Relaxed surfaces of TiBa2O4 (I4/mmm)

Miller indices refer to the conventional cell with roughly a = 4.0 Å, c = 13.3 Å. A slab's termination, or an adsorbate's site, needn't be the most stable one. Unless it was free, the lattice is the bulk crystal's, which may come from another functional.

A (001) slab (4 Ba, 8 O and 2 Ti atoms), relaxed in r2SCAN with the first 4 atoms held:
14
Lattice="4.0057 0 0 0 4.0057 0 0 0 26.4208" pbc="T T F"
O 0 0 11.847
Ba 2.003 2.003 11.804
Ba 0 0 14.617
O 2.003 2.003 14.574
O 0 0 7.923
Ba 2.003 2.003 7.951
Ti 0 0 9.854
O 2.003 0 9.857
O 0 2.003 9.857
O 2.003 0 16.564
O 0 2.003 16.564
Ti 2.003 2.003 16.567
Ba 0 0 18.47
O 2.003 2.003 18.498
